Relaxed surfaces of TbMgSb (P4/nmm)

Miller indices refer to the conventional cell with roughly a = 4.3 Å, c = 7.8 Å. A slab's termination, or an adsorbate's site, needn't be the most stable one. Unless it was free, the lattice is the bulk crystal's, which may come from another functional.

A (001) slab (4 Mg, 4 Sb and 4 Tb atoms), relaxed in r2SCAN+rVV10 with the first 4 atoms held:
12
Lattice="4.2927 0 0 0 4.2927 0 0 0 29.7432" pbc="T T F"
Tb 3.22 3.22 13.219
Sb 1.073 1.073 13.659
Mg 3.22 1.073 16.085
Mg 1.073 3.22 16.085
Mg 3.22 1.073 7.697
Mg 1.073 3.22 7.697
Sb 3.22 3.22 10.084
Tb 1.073 1.073 10.585
Sb 3.22 3.22 18.646
Tb 1.073 1.073 19.017
Tb 3.22 3.22 21.768
Sb 1.073 1.073 22.107

A (113) slab (10 Mg, 10 Sb and 10 Tb atoms), relaxed in r2SCAN+rVV10 with the first 12 atoms held:
30
Lattice="6.0708 0 0 3.0354 12.3851 0 0 0 26.9692" pbc="T T F"
Sb 3.035 8.45 11.805
Tb 3.035 0.4 12.029
Tb 6.071 8.748 12.128
Sb 6.071 0.698 12.352
Mg 1.518 3.458 13.107
Mg 4.553 3.458 13.107
Sb 6.071 6.218 13.862
Tb 3.035 10.553 14.086
Tb 3.035 6.516 14.185
Sb 6.071 10.851 14.41
Mg 1.518 1.226 15.165
Mg 4.553 1.226 15.165
Sb 6.071 0.757 7.709
Tb 3.036 0.752 8.14
Sb 6.07 10.675 9.761
Tb 6.07 2.671 10.022
Tb 3.034 11.033 10.022
Sb 3.035 3.086 10.156
Mg 1.484 5.712 11.17
Mg 4.586 5.712 11.17
Tb 6.072 8.28 16.105
Sb 3.033 3.921 16.167
Tb 6.069 4.384 16.241
Sb 3.036 8.618 16.425
Mg 4.589 11.352 17.209
Mg 7.572 11.351 17.209
Tb 3.032 6.172 18.149
Sb 6.068 6.41 18.676
Mg 4.493 8.959 19.149
Mg 7.64 8.958 19.149
